Relaxed structures from a DFT study of one Al atom on free-standing graphene with a divacancy rebuilt as three pentagons and three heptagons

They can include metastable forms and reference structures, such as a clean host or a free molecule. Learned potentials proposed many of the starting structures, and made any amorphous part.

A slab (AlC70), relaxed in r2SCAN+rVV10:
71
Lattice="14.7285 0 0 -7.3642 12.7552 0 0 0 14" pbc="T T F"
C 7.356 12.744 5.892
C 1.481 0 6.025
C 3.742 0.694 6.015
C 6.204 0.704 6.008
C 8.697 0.705 6.008
C 11.242 0.716 6.017
C 2.424 1.208 6.011
C 13.985 1.284 6.032
C 4.958 1.403 6.011
C 7.438 1.409 6.008
C 9.943 1.415 6.016
C 12.456 1.497 6.031
C -0.168 2.705 6.024
C 2.363 2.66 6.007
C 4.902 2.802 6.008
C 7.384 2.828 6.01
C 9.842 2.842 6.023
C 12.247 2.892 6.038
C 1.12 3.378 6.013
C 3.611 3.428 6.007
C 6.132 3.524 6.009
C 8.601 3.549 6.017
C -1.273 3.589 6.037
C 11.025 3.591 6.035
C 1.161 4.843 6.016
C 3.625 4.863 6.008
C 6.12 4.939 6.01
C -1.266 4.996 6.034
C 8.578 4.977 6.018
C 11.01 5.019 6.032
C -0.027 5.648 6.023
C 2.397 5.573 6.011
C 4.862 5.601 6.009
C -2.495 5.726 6.032
C 7.345 5.673 6.013
C 9.779 5.737 6.023
C 2.417 7.013 6.01
C 4.868 7.021 6.011
C -2.501 7.147 6.023
C -0.017 7.074 6.017
C 7.339 7.101 6.012
C 9.76 7.177 6.018
C 3.644 7.728 6.01
C -1.245 7.81 6.017
C 1.215 7.771 6.01
C 6.097 7.753 6.012
C -3.74 7.886 6.018
C 8.523 7.905 6.012
C -1.229 9.225 6.011
C 1.238 9.198 6.006
C 3.663 9.158 6.01
C 6.091 9.157 6.011
C -3.749 9.32 6.014
C 8.479 9.374 6.009
C -2.463 9.946 6.012
C 0.019 9.919 6.006
C 2.477 9.908 6.005
C 4.882 9.855 6.01
C 7.194 10.041 6.007
C -5.003 10.095 6.013
C -2.405 11.345 6.012
C 0.076 11.339 6.004
C 2.582 11.335 6.004
C 5.096 11.252 6.006
C -4.935 11.538 6.019
C 6.616 11.463 5.999
C -1.161 12.046 6.008
C 1.333 12.042 6.004
C 3.876 12.031 6.006
C -3.622 12.053 6.017
Al 0.155 0.261 8.107

A slab (AlC70), relaxed in r2SCAN+rVV10:
71
Lattice="14.7285 0 0 -7.3642 12.7552 0 0 0 14" pbc="T T F"
C 11.011 5.022 5.948
C -2.496 5.73 5.948
C 0.018 0.034 5.974
C 1.487 0.014 5.978
C 3.748 0.696 5.99
C 6.208 0.705 5.989
C 8.7 0.71 5.979
C 11.246 0.719 5.968
C 2.425 1.208 5.984
C -0.734 1.297 5.969
C 4.959 1.404 5.992
C 7.441 1.412 5.984
C 9.947 1.418 5.969
C 12.472 1.499 5.964
C -0.169 2.705 5.964
C 2.361 2.655 5.984
C 4.903 2.806 5.992
C 7.386 2.83 5.982
C 9.845 2.845 5.963
C 12.25 2.896 5.954
C 1.117 3.373 5.974
C 3.614 3.431 5.99
C 6.134 3.524 5.988
C -1.273 3.596 5.954
C 8.603 3.552 5.97
C 11.029 3.594 5.952
C 1.162 4.847 5.973
C 3.625 4.861 5.989
C 6.121 4.94 5.985
C -1.266 4.998 5.952
C 8.581 4.98 5.965
C 2.395 5.571 5.983
C 4.863 5.6 5.99
C -0.024 5.651 5.962
C 7.347 5.674 5.975
C 9.781 5.739 5.955
C 2.416 7.013 5.983
C 4.87 7.021 5.99
C -0.017 7.075 5.965
C 7.338 7.1 5.974
C -2.5 7.151 5.952
C 9.764 7.18 5.957
C 3.643 7.729 5.989
C 6.097 7.741 5.985
C -1.245 7.813 5.96
C 1.215 7.773 5.976
C -3.738 7.891 5.954
C 8.527 7.912 5.967
C -1.228 9.227 5.967
C 1.238 9.202 5.977
C 3.653 9.152 5.988
C 6.091 9.156 5.982
C -3.748 9.324 5.962
C 8.495 9.373 5.969
C -2.461 9.95 5.969
C 0.02 9.923 5.975
C 2.477 9.907 5.982
C 4.882 9.854 5.984
C -5.002 10.1 5.967
C 7.196 10.054 5.97
C 0.077 11.341 5.98
C 2.586 11.342 5.981
C 5.107 11.26 5.973
C -2.405 11.35 5.98
C 6.619 11.468 5.99
C -4.941 11.552 5.977
C -1.159 12.048 5.984
C 1.334 12.047 5.98
C 3.867 12.044 5.977
C -3.62 12.058 5.984
Al 6.097 10.559 8.052

A slab (AlC70), relaxed in r2SCAN+rVV10:
71
Lattice="14.7285 0 0 -7.3642 12.7552 0 0 0 14" pbc="T T F"
C 7.332 12.739 5.894
C 3.718 0.693 6.031
C 6.18 0.703 6.029
C 8.673 0.704 6.019
C 11.218 0.715 6.015
C 2.4 1.207 6.018
C 13.961 1.282 6.024
C 4.934 1.402 6.031
C 7.414 1.408 6.022
C 9.919 1.413 6.014
C 12.432 1.496 6.017
C -0.191 2.704 6.005
C 2.34 2.66 6.012
C 4.878 2.801 6.025
C 7.36 2.827 6.019
C 9.818 2.841 6.009
C 12.223 2.891 6.008
C 1.096 3.378 6.006
C 3.587 3.427 6.02
C 6.109 3.523 6.022
C 8.577 3.548 6.011
C -1.296 3.588 6.005
C 11.001 3.59 6.004
C 1.137 4.842 6.011
C 3.601 4.863 6.023
C 6.096 4.938 6.023
C -1.29 4.996 6.003
C 8.555 4.976 6.008
C 10.986 5.018 5.999
C -0.05 5.647 6.007
C 2.373 5.572 6.021
C 4.838 5.6 6.028
C -2.519 5.725 5.999
C 7.321 5.672 6.016
C 9.756 5.736 6.001
C 2.394 7.012 6.028
C 4.844 7.02 6.034
C -2.525 7.146 6.001
C -0.04 7.073 6.012
C 7.315 7.1 6.018
C 9.736 7.176 6.001
C 3.62 7.726 6.036
C -1.269 7.81 6.008
C 1.191 7.77 6.023
C 6.073 7.751 6.03
C -3.764 7.885 6.002
C 8.499 7.904 6.008
C -1.253 9.224 6.016
C 1.214 9.197 6.025
C 3.639 9.157 6.036
C 6.067 9.156 6.028
C -3.773 9.319 6.01
C 8.455 9.373 6.009
C -2.486 9.945 6.018
C -0.005 9.918 6.022
C 2.454 9.907 6.029
C 4.858 9.854 6.031
C 7.17 10.04 6.014
C -5.027 10.095 6.014
C -2.429 11.344 6.028
C 0.052 11.338 6.025
C 2.558 11.334 6.023
C 5.073 11.251 6.017
C -4.958 11.536 6.027
C 6.592 11.461 6.001
C -1.184 12.045 6.029
C 1.309 12.041 6.023
C 3.853 12.03 6.017
C -3.646 12.052 6.031
C -5.907 12.753 6.029
Al 0.143 0.335 8.106

A slab (AlC70, net moment 1 μB), relaxed in r2SCAN+rVV10:
71
Lattice="14.7285 0 0 -7.3642 12.7552 0 0 0 14" pbc="T T F"
C 12.2 2.954 6.035
C -1.297 3.664 6.035
C 10.983 3.595 6.086
C -1.243 5.039 6.085
C 11.013 5.002 6.103
C -2.477 5.716 6.101
C 12.39 1.593 6.277
C -0.214 2.818 6.278
C 9.803 2.83 6.288
C 0.009 5.679 6.284
C 9.791 5.662 6.279
C -2.437 7.105 6.274
C -0.869 1.504 6.396
C 8.558 3.51 6.401
C 8.561 4.927 6.394
C 0.044 7.096 6.395
C 9.828 7.051 6.438
C -3.659 7.769 6.433
C -1.187 7.803 6.386
C 11.21 0.765 6.508
C 9.903 1.422 6.452
C 1.095 3.429 6.508
C 1.179 4.888 6.45
C 8.656 0.705 6.613
C 7.34 2.793 6.583
C 2.423 5.61 6.613
C 7.337 5.608 6.576
C 1.273 7.794 6.577
C -1.163 9.203 6.568
C 7.382 1.381 6.662
C 6.088 3.476 6.674
C 3.633 4.881 6.699
C 6.103 4.893 6.659
C 4.875 5.602 6.73
C 7.365 7.02 6.716
C 2.475 7.051 6.66
C 8.611 7.705 6.695
C -3.615 9.15 6.687
C 1.307 9.219 6.667
C -2.399 9.885 6.71
C 0.073 9.916 6.652
C 0.074 11.332 6.724
C 1.318 12.049 6.696
C 6.141 0.668 6.81
C 2.327 2.715 6.787
C 4.845 2.762 6.798
C 3.59 3.446 6.764
C 4.913 7.03 6.814
C 3.712 7.771 6.808
C 2.548 9.939 6.793
C 2.583 11.368 6.76
C -1.182 12.014 6.812
C 3.847 12.096 6.787
C 4.859 1.344 6.901
C 6.156 7.736 6.886
C 3.768 9.218 6.897
C -2.414 11.29 6.886
C 8.652 9.068 6.99
C -4.816 9.795 6.99
C 14.465 0.454 7.052
C 3.623 0.63 7.092
C 2.316 1.301 7.107
C 6.216 9.152 7.11
C 5.004 9.934 7.088
C 5.077 11.398 7.107
C -3.669 11.946 7.117
C 7.477 9.753 7.255
C -4.817 11.15 7.274
C 1.126 0.563 7.507
C 6.311 12.062 7.512
Al -6.621 11.468 7.965

A slab (AlC70), relaxed in r2SCAN+rVV10:
71
Lattice="14.7285 0 0 -7.3642 12.7552 0 0 0 14" pbc="T T F"
C -3.674 9.29 6.239
C -4.906 10.045 6.204
C -4.788 11.504 6.195
C -5.667 12.7 6.234
C 11.016 5.034 6.332
C -2.479 5.729 6.335
C 9.795 5.727 6.31
C -2.459 7.138 6.311
C 9.811 7.14 6.27
C 8.585 7.838 6.309
C -3.688 7.861 6.258
C 8.579 9.266 6.277
C -2.388 9.917 6.304
C -2.313 11.316 6.326
C -3.486 12.032 6.266
C 3.845 0.664 6.359
C 2.509 1.15 6.379
C 5.016 1.393 6.446
C -1.253 5.014 6.437
C 8.585 4.979 6.375
C 7.355 5.667 6.412
C 7.363 7.092 6.406
C -1.197 7.791 6.395
C -1.171 9.199 6.4
C 7.33 9.897 6.41
Al 7.488 11.789 6.377
C -1.1 12.034 6.44
C 6.251 0.69 6.473
C 7.459 1.413 6.538
C 2.373 2.611 6.547
C 4.922 2.792 6.497
C 7.39 2.83 6.5
C 9.825 2.861 6.534
C 3.626 3.404 6.538
C 6.141 3.521 6.492
C 8.594 3.558 6.461
C 10.99 3.633 6.453
C 6.134 4.934 6.49
C 0.005 5.637 6.521
C 0.025 7.056 6.499
C 0.066 9.903 6.523
C 0.109 11.323 6.536
C 8.695 0.711 6.639
C 12.194 2.979 6.599
C -1.3 3.641 6.572
C 1.182 4.821 6.613
C 3.644 4.841 6.585
C 2.419 5.552 6.606
C 4.88 5.593 6.562
C 2.448 6.996 6.626
C 4.896 7.013 6.616
C 1.25 7.754 6.594
C 6.125 7.752 6.56
C 1.273 9.18 6.63
C 9.919 1.441 6.702
C 1.129 3.348 6.686
C 3.673 7.716 6.669
C 6.149 9.168 6.655
C 1.324 12.045 6.659
C -0.213 2.761 6.829
C 3.691 9.143 6.785
C 2.496 9.895 6.768
C 2.537 11.333 6.807
C 11.183 0.766 6.933
C 12.341 1.644 6.922
C 4.911 9.842 6.932
C 3.758 12.047 7.025
C 13.816 1.532 7.155
C 4.89 11.211 7.269
C 13.928 0.273 7.698
C 5.991 11.923 7.805

A slab (AlC70), relaxed in r2SCAN+rVV10:
71
Lattice="14.7285 0 0 -7.3642 12.7552 0 0 0 14" pbc="T T F"
C 7.367 12.731 5.892
C 3.752 0.679 6.039
C 6.214 0.689 6.039
C 8.707 0.69 6.027
C 11.252 0.702 6.019
C 2.434 1.193 6.025
C -0.733 1.27 6.025
C 4.968 1.388 6.039
C 7.448 1.394 6.032
C 9.953 1.4 6.023
C 12.466 1.482 6.022
C 2.373 2.645 6.017
C -0.158 2.69 6.014
C 4.912 2.788 6.031
C 7.394 2.813 6.03
C 9.852 2.827 6.023
C 12.257 2.877 6.022
C 1.13 3.363 6.011
C 3.621 3.413 6.023
C 6.142 3.509 6.03
C 8.611 3.535 6.025
C -1.263 3.574 6.019
C 11.035 3.576 6.022
C 1.171 4.828 6.014
C 3.635 4.848 6.021
C 6.13 4.924 6.026
C -1.256 4.982 6.019
C 8.588 4.962 6.022
C 11.02 5.004 6.02
C -0.016 5.633 6.016
C 2.407 5.558 6.018
C 4.872 5.587 6.025
C -2.485 5.711 6.018
C 7.355 5.658 6.024
C 9.789 5.722 6.019
C 2.428 6.998 6.021
C 4.878 7.006 6.026
C -2.491 7.132 6.018
C -0.007 7.059 6.019
C 7.349 7.086 6.022
C 9.77 7.162 6.017
C 3.654 7.713 6.025
C 6.107 7.738 6.025
C -1.235 7.796 6.02
C 1.225 7.756 6.021
C -3.73 7.871 6.018
C 8.533 7.89 6.017
C 3.673 9.143 6.025
C 6.102 9.143 6.022
C -1.219 9.21 6.026
C 1.248 9.184 6.024
C -3.739 9.305 6.023
C 8.489 9.359 6.015
C 4.892 9.841 6.022
C -2.453 9.931 6.03
C 0.029 9.904 6.027
C 2.488 9.893 6.023
C 7.205 10.026 6.015
C -4.993 10.081 6.022
C 5.106 11.238 6.015
C -2.395 11.33 6.039
C 0.086 11.324 6.031
C 2.592 11.321 6.021
C 6.627 11.449 6.007
C -4.925 11.522 6.031
C -3.612 12.039 6.04
C -1.151 12.031 6.038
C 1.343 12.028 6.027
C 3.886 12.017 6.016
C -5.873 12.741 6.031
Al 0.127 0.2 8.108
